Relaxed crystal structures

Ti3IrO (I4/mcm), relaxed in r2SCAN:
{"group": "I4/mcm", "cell": {"a": 5.68, "c": 8.329}, "sites": [["Ti", "4a", 0, 0, 0.25], ["Ti", "8h", 0.197, 0.697, 0], ["Ir", "4b", 0, 0.5, 0.25], ["O", "4c", 0, 0, 0]]}
